Relaxed structures: GaAs0.375Sb0.625/In0.1875Al0.8125As on In0.215Ga0.785As(001)

Each layer is strained to the substrate's lattice, and an alloy is one quasirandom cell.

Bulk In0.1875Al0.8125As, strained in its (001) plane (In0.1875Al0.8125As), relaxed in r2SCAN+rVV10:
{"group": "Pmm2", "cell": {"a": 8.125, "b": 8.125, "c": 11.472}, "sites": [["Al", "1b", 0, 0.5, 0.0619], ["Al", "1c", 0.5, 0, 0.0628], ["Al", "1c", 0.5, 0, 0.5631], ["Al", "1d", 0.5, 0.5, 0.0627], ["Al", "1d", 0.5, 0.5, 0.5625], ["Al", "4i", 0.2554, 0.2516, 0.8147], ["Al", "4i", 0.2559, 0.2521, 0.3103], ["As", "2e", 0.2618, 0, 0.695], ["As", "2e", 0.2634, 0, 0.1929], ["As", "2f", 0.2514, 0.5, 0.1853], ["As", "2f", 0.2633, 0.5, 0.6931], ["As", "2g", 0, 0.25, 0.4221], ["As", "2g", 0, 0.2618, 0.9301], ["As", "2h", 0.5, 0.2499, 0.9414], ["As", "2h", 0.5, 0.2513, 0.4395], ["In", "1a", 0, 0, 0.0625], ["In", "1a", 0, 0, 0.5628], ["In", "1b", 0, 0.5, 0.5627]]}

A superlattice of the two layers (20 Al, 35 As, 24 Ga, 4 In and 13 Sb atoms), relaxed in r2SCAN:
96
Lattice="8.1247 0 0 0 8.1247 0 0 0 35.5381" pbc="T T T"
Ga 3.977 0.025 0.745
Ga 3.977 4.039 0.785
Ga 0.095 4.065 0.79
Ga 0.095 8.122 0.781
As 2.051 0.014 2.269
Sb 6.082 0.016 2.283
As 2.044 4.049 2.286
Sb 6.089 4.047 2.3
Ga 2.039 2.029 3.744
Ga 2.091 6.097 3.68
Ga 6.097 2.028 3.915
Ga 6.003 6.098 3.854
As 0.038 2.029 5.247
As 4.031 2.031 5.243
As 4.01 6.095 5.239
Sb 0.026 6.097 5.303
Ga 4.039 0.001 6.656
Ga 4.039 4.062 6.656
Ga 0.014 0.126 6.776
Ga 0.015 3.938 6.775
Sb 2.064 0.044 8.339
Sb 6.055 0.04 8.331
Sb 2.065 4.02 8.343
Sb 6.054 4.023 8.335
Ga 2.025 6.098 9.873
Ga 6.104 6.097 9.912
Ga 2.129 2.028 10.002
Ga 5.976 2.028 10.03
Sb 0.017 2.032 11.53
As 4.026 2.022 11.517
Sb 0.032 6.099 11.526
Sb 4.038 6.104 11.496
Ga 3.986 0.103 13.038
Ga 3.982 3.962 12.997
Ga 0.1 4.064 13.149
Ga 0.1 0.005 13.157
As 2.083 0.04 14.598
Sb 6.066 0.044 14.62
As 2.099 4.033 14.566
Sb 6.046 4.03 14.581
Ga 2.154 6.086 15.957
Ga 2.06 2.053 16.075
Ga 5.939 6.084 16.138
Ga 6.088 2.055 16.261
As 0.053 2.128 17.549
Sb 0.031 6.006 17.482
As 4.025 2.033 17.609
As 3.999 6.094 17.604
Al 4.035 0.004 19.022
Al 4.036 4.058 19.021
In 0.027 0.067 19.132
Al 0.029 3.983 19.134
As 2.076 4.045 20.523
As 6.053 4.045 20.469
As 2.175 0.007 20.606
As 5.956 0.007 20.551
Al 6.02 2.042 21.934
Al 2.088 6.074 21.945
Al 6.039 6.075 21.912
Al 2.103 2.042 21.968
As 8.117 2.029 23.217
As 8.118 6.091 23.216
As 4.072 6.08 23.432
As 4.071 2.039 23.461
In 8.122 4.06 24.849
In 8.122 8.122 24.849
Al 4.067 4.066 24.863
Al 4.067 8.116 24.869
As 2.14 4.063 26.364
As 5.987 4.063 26.365
As 2.128 8.121 26.385
As 5.999 8.121 26.386
Al 2.082 2.043 27.773
Al 6.046 2.043 27.767
Al 2.082 6.079 27.775
Al 6.046 6.079 27.768
As 8.121 2.125 29.09
As 8.121 5.997 29.087
As 4.071 2.029 29.25
As 4.07 6.094 29.251
Al 8.116 4.065 30.6
In 8.113 8.121 30.612
Al 4.074 -0.001 30.665
Al 4.074 4.061 30.658
As 2.017 4.065 32.024
As 6.111 4.065 32.073
As 2.115 8.121 32.121
As 6.011 8.121 32.172
Al 2.026 2.052 33.455
Al 6.097 2.052 33.524
Al 2.042 6.071 33.47
Al 6.087 6.072 33.539
As 0.036 2.035 34.901
As 4.025 2.055 34.875
As 0.038 6.09 34.9
As 4.028 6.071 34.917
